Relaxed surfaces of NiFeV4O12 (C2)

Miller indices refer to the conventional cell with roughly a = 10.2 Å, b = 9.1 Å, c = 5.9 Å, beta = 110.8°. A slab's termination, or an adsorbate's site, needn't be the most stable one. Unless it was free, the lattice is the bulk crystal's, which may come from another functional.

A (100) slab (2 Fe, 2 Ni, 24 O and 8 V atoms, net moment 12 μB), relaxed in r2SCAN with the first 20 atoms held:
36
Lattice="5.7404 0 0 0 8.8876 0 0 0 25.8826" pbc="T T F"
Ni 3.999 4.463 10.63
Fe 1.129 5.972 10.63
O 2.167 4.493 11.666
O 5.003 5.925 11.688
O 3.369 0.647 11.927
O 0.505 0.86 11.902
O 4.639 3.136 11.971
O 1.763 7.264 11.983
V 4.753 1.581 12.504
V 1.871 8.83 12.524
V 2.128 4.386 13.359
V 4.987 6.025 13.378
O 2.236 2.821 13.9
O 5.101 7.579 13.911
O 0.631 5.091 13.956
O 3.495 5.304 13.98
O 1.832 0.049 14.217
O 4.737 1.481 14.195
Ni 0 0.019 15.252
Fe 2.87 1.528 15.252
O 1.55 4.767 7.203
O 4.422 5.637 7.183
O 2.291 7.397 7.547
O 5.16 3.021 7.578
V 5.649 4.505 7.811
V 2.782 5.918 7.809
O 2.838 5.674 9.547
O 5.677 4.791 9.555
O 4.062 0.347 16.328
O 1.161 1.231 16.336
V 4.091 0.061 18.072
V 1.217 1.475 18.074
O 1.709 2.953 18.335
O 4.58 7.465 18.305
O 2.449 0.323 18.68
O 5.318 1.193 18.7

A (100) slab (2 Fe, 2 Ni, 24 O and 8 V atoms, net moment 12 μB), relaxed in r2SCAN with the first 18 atoms held:
36
Lattice="5.7404 0 0 0 8.8876 0 0 0 25.8826" pbc="T T F"
O 4.422 5.637 5.933
O 1.55 4.767 5.953
O 5.16 3.021 6.328
O 2.291 7.397 6.297
V 5.649 4.505 6.561
V 2.782 5.918 6.559
O 5.677 4.791 8.305
O 2.838 5.674 8.297
Ni 3.999 4.463 9.38
Fe 1.129 5.972 9.38
O 2.167 4.493 10.416
O 5.003 5.925 10.438
O 3.369 0.647 10.677
O 0.505 0.86 10.652
O 4.639 3.136 10.721
O 1.763 7.264 10.733
V 4.753 1.581 11.254
V 1.871 8.83 11.274
V 2.113 4.388 12.118
V 4.964 6.036 12.135
O 2.305 2.845 12.724
O 0.594 5.052 12.7
O 3.445 5.37 12.731
O 5.115 7.586 12.698
O 4.777 1.572 12.937
O 1.817 8.864 12.958
Ni 5.735 0.141 13.927
Fe 2.853 1.421 13.997
O 4.085 0.322 15.046
O 1.155 1.254 15.071
V 4.094 0.014 16.793
V 1.214 1.449 16.819
O 4.565 7.414 17.026
O 1.69 2.92 17.136
O 2.451 0.286 17.391
O 5.319 1.134 17.439

A (100) slab with CO added as an adsorbate (1 C, 4 Fe, 4 Ni, 49 O and 16 V atoms, net moment 24 μB), relaxed in r2SCAN with the first 36 atoms held:
74
Lattice="5.7404 8.8876 0 -5.7404 8.8876 0 0 0 25.8826" pbc="T T F"
O -1.318 5.637 5.933
O -1.318 14.525 5.933
O 1.55 4.767 5.953
O 1.55 13.654 5.953
O -0.581 3.021 6.328
O -3.45 7.397 6.297
O 2.291 7.397 6.297
O -0.581 11.908 6.328
V -0.092 4.505 6.561
V -2.958 5.918 6.559
V 2.782 5.918 6.559
V -0.092 13.392 6.561
O -0.063 4.791 8.305
O -2.902 5.674 8.297
O 2.838 5.674 8.297
O -0.063 13.678 8.305
Ni -1.741 4.463 9.38
Fe 1.129 5.972 9.38
Ni -1.741 13.35 9.38
Fe 1.129 14.859 9.38
O 2.167 4.493 10.416
O -0.737 5.925 10.438
O 2.167 13.38 10.416
O -0.737 14.812 10.438
O 0.505 0.86 10.652
O -1.101 3.136 10.721
O -3.977 7.264 10.733
O 1.763 7.264 10.733
O -2.372 9.535 10.677
O 3.369 9.535 10.677
O 0.505 9.748 10.652
O -1.101 12.023 10.721
V -0.988 1.581 11.254
V -3.869 8.83 11.274
V 1.871 8.83 11.274
V -0.988 10.469 11.254
V 2.103 4.399 12.113
V -0.781 6.042 12.136
V 2.105 13.293 12.117
V -0.793 14.93 12.129
O 0.58 5.054 12.706
O -2.303 5.382 12.732
O 3.434 5.372 12.738
O -0.631 7.59 12.711
O -3.431 11.738 12.684
O 2.298 11.748 12.716
O 0.595 13.973 12.715
O -0.668 16.487 12.662
O -0.96 1.514 12.932
O -0.969 10.463 12.939
O -3.909 8.874 12.955
O 1.811 8.87 12.959
Ni -0.017 9.039 13.934
Fe -2.879 10.345 13.968
Fe 2.86 10.332 13.972
Ni 0.014 0.053 14.075
O 1.139 10.182 15.038
O -4.588 10.34 14.995
O -1.67 9.258 15.073
O 4.067 9.343 15.141
C 0.72 16.34 15.177
O 1.226 15.475 15.68
V -4.511 10.743 16.696
V 1.17 10.668 16.721
O 1.794 3.325 16.828
V -1.686 9.191 16.846
O 1.553 12.2 16.781
V 4.104 9.355 16.908
O -0.422 1.697 17.343
O -1.263 7.741 17.297
O 4.622 7.937 17.381
O -3.336 9.571 17.377
O -0.459 10.371 17.368
O 2.467 9.694 17.485

A (100) slab with CO added as an adsorbate (1 C, 4 Fe, 4 Ni, 49 O and 16 V atoms, net moment 24 μB), relaxed in r2SCAN with the first 36 atoms held:
74
Lattice="5.7404 8.8876 0 -5.7404 8.8876 0 0 0 25.8826" pbc="T T F"
O -1.318 5.637 5.933
O -1.318 14.525 5.933
O 1.55 4.767 5.953
O 1.55 13.654 5.953
O -0.581 3.021 6.328
O -3.45 7.397 6.297
O 2.291 7.397 6.297
O -0.581 11.908 6.328
V -0.092 4.505 6.561
V -2.958 5.918 6.559
V 2.782 5.918 6.559
V -0.092 13.392 6.561
O -0.063 4.791 8.305
O -2.902 5.674 8.297
O 2.838 5.674 8.297
O -0.063 13.678 8.305
Ni -1.741 4.463 9.38
Fe 1.129 5.972 9.38
Ni -1.741 13.35 9.38
Fe 1.129 14.859 9.38
O 2.167 4.493 10.416
O -0.737 5.925 10.438
O 2.167 13.38 10.416
O -0.737 14.812 10.438
O 0.505 0.86 10.652
O -1.101 3.136 10.721
O -3.977 7.264 10.733
O 1.763 7.264 10.733
O -2.372 9.535 10.677
O 3.369 9.535 10.677
O 0.505 9.748 10.652
O -1.101 12.023 10.721
V -0.988 1.581 11.254
V -3.869 8.83 11.274
V 1.871 8.83 11.274
V -0.988 10.469 11.254
V 2.095 4.381 12.112
V -0.79 6.029 12.131
V 2.107 13.268 12.117
V -0.786 14.906 12.135
O 0.585 5.06 12.705
O -2.309 5.363 12.736
O -0.638 7.583 12.67
O -3.501 11.719 12.687
O 2.297 11.726 12.73
O 0.585 13.928 12.702
O -2.293 14.22 12.747
O -0.628 16.457 12.691
O -0.963 1.564 12.936
O -0.949 10.451 12.93
O -3.922 8.915 12.95
O 1.798 8.854 12.957
Ni -0.004 0.121 13.907
Ni -0.022 8.994 13.904
Fe 2.828 10.295 13.999
Fe -2.883 10.416 14.143
O -1.684 9.068 14.987
O 4.057 9.153 15.002
O -4.626 10.039 15.147
O 1.122 10.094 15.092
C -2.08 11.979 15.281
O -1.533 12.775 15.857
O 4.437 7.074 16.698
V -1.665 8.58 16.683
V 4.03 8.601 16.68
O -1.132 7.094 16.759
V -4.56 9.971 16.901
V 1.163 10.076 16.852
O -3.319 8.737 17.295
O 2.388 8.846 17.292
O -0.478 9.688 17.421
O -4.077 11.38 17.431
O 1.629 11.498 17.352
O 5.293 9.564 17.484

A (100) slab with CO added as an adsorbate (1 C, 4 Fe, 4 Ni, 49 O and 16 V atoms, net moment 24 μB), relaxed in r2SCAN with the first 36 atoms held:
74
Lattice="5.7404 8.8876 0 -5.7404 8.8876 0 0 0 25.8826" pbc="T T F"
O -1.318 5.637 5.933
O -1.318 14.525 5.933
O 1.55 4.767 5.953
O 1.55 13.654 5.953
O -0.581 3.021 6.328
O -3.45 7.397 6.297
O 2.291 7.397 6.297
O -0.581 11.908 6.328
V -0.092 4.505 6.561
V -2.958 5.918 6.559
V 2.782 5.918 6.559
V -0.092 13.392 6.561
O -0.063 4.791 8.305
O -2.902 5.674 8.297
O 2.838 5.674 8.297
O -0.063 13.678 8.305
Ni -1.741 4.463 9.38
Fe 1.129 5.972 9.38
Ni -1.741 13.35 9.38
Fe 1.129 14.859 9.38
O 2.167 4.493 10.416
O -0.737 5.925 10.438
O 2.167 13.38 10.416
O -0.737 14.812 10.438
O 0.505 0.86 10.652
O -1.101 3.136 10.721
O -3.977 7.264 10.733
O 1.763 7.264 10.733
O -2.372 9.535 10.677
O 3.369 9.535 10.677
O 0.505 9.748 10.652
O -1.101 12.023 10.721
V -0.988 1.581 11.254
V -3.869 8.83 11.274
V 1.871 8.83 11.274
V -0.988 10.469 11.254
V 2.109 4.388 12.118
V -0.78 6.037 12.134
V 2.107 13.277 12.117
V -0.782 14.92 12.133
O 0.587 5.049 12.699
O -2.297 5.368 12.738
O 3.437 5.371 12.733
O -0.622 7.588 12.692
O -3.442 11.733 12.73
O 2.288 11.736 12.721
O 0.588 13.942 12.703
O -0.628 16.472 12.684
O -0.966 1.563 12.936
O -0.962 10.458 12.938
O -3.929 8.861 12.958
O 1.817 8.885 12.957
Ni -0.009 0.124 13.915
Ni 0.001 9.027 13.923
Fe -2.894 10.305 13.996
Fe 2.853 10.334 14.042
O 4.076 9.134 15.017
O -1.666 9.181 15.026
O -4.599 10.123 15.081
O 1.152 10.11 15.115
O -1.843 3.309 15.26
C -1.077 4.113 15.475
V -1.682 8.733 16.738
V 4.093 8.736 16.738
V -4.549 10.208 16.838
O -1.269 7.213 16.856
O 4.603 7.25 16.896
V 1.201 10.145 16.876
O 1.655 2.772 17.248
O 2.444 8.944 17.347
O -3.32 9.009 17.347
O 1.661 11.581 17.338
O -0.446 0.971 17.431
O -0.427 9.756 17.474

A (100) slab (4 Fe, 4 Ni, 48 O and 16 V atoms, net moment 24 μB), relaxed in r2SCAN with the first 36 atoms held:
72
Lattice="5.7404 8.8876 0 -5.7404 8.8876 0 0 0 25.8826" pbc="T T F"
O -1.318 5.637 5.933
O -1.318 14.525 5.933
O 1.55 4.767 5.953
O 1.55 13.654 5.953
O -0.581 3.021 6.328
O -3.45 7.397 6.297
O 2.291 7.397 6.297
O -0.581 11.908 6.328
V -0.092 4.505 6.561
V -2.958 5.918 6.559
V 2.782 5.918 6.559
V -0.092 13.392 6.561
O -0.063 4.791 8.305
O -2.902 5.674 8.297
O 2.838 5.674 8.297
O -0.063 13.678 8.305
Ni -1.741 4.463 9.38
Fe 1.129 5.972 9.38
Ni -1.741 13.35 9.38
Fe 1.129 14.859 9.38
O 2.167 4.493 10.416
O -0.737 5.925 10.438
O 2.167 13.38 10.416
O -0.737 14.812 10.438
O 0.505 0.86 10.652
O -1.101 3.136 10.721
O -3.977 7.264 10.733
O 1.763 7.264 10.733
O -2.372 9.535 10.677
O 3.369 9.535 10.677
O 0.505 9.748 10.652
O -1.101 12.023 10.721
V -0.988 1.581 11.254
V -3.869 8.83 11.274
V 1.871 8.83 11.274
V -0.988 10.469 11.254
V 2.113 4.391 12.118
V -0.778 6.037 12.135
V 2.113 13.276 12.118
V -0.776 14.924 12.135
O 0.593 5.054 12.7
O -2.296 5.37 12.731
O 3.444 5.374 12.731
O -0.627 7.587 12.699
O -3.435 11.736 12.726
O 2.305 11.733 12.725
O 0.593 13.939 12.7
O -0.624 16.474 12.7
O -0.963 1.571 12.938
O -0.964 10.459 12.937
O -3.922 8.866 12.957
O 1.817 8.863 12.958
Ni -0.004 0.141 13.927
Ni -0.005 9.029 13.928
Fe -2.885 10.312 13.996
Fe 2.855 10.308 13.996
O -1.653 9.213 15.048
O 4.087 9.209 15.046
O -4.585 10.142 15.07
O 1.156 10.144 15.069
V -1.643 8.917 16.796
V 4.095 8.91 16.793
V -4.526 10.347 16.817
V 1.218 10.347 16.817
O -1.169 7.432 17.039
O 4.567 7.424 17.034
O 1.687 2.933 17.125
O 1.702 11.818 17.124
O -0.421 1.145 17.436
O -3.286 9.189 17.394
O 2.451 9.18 17.39
O -0.419 10.042 17.437
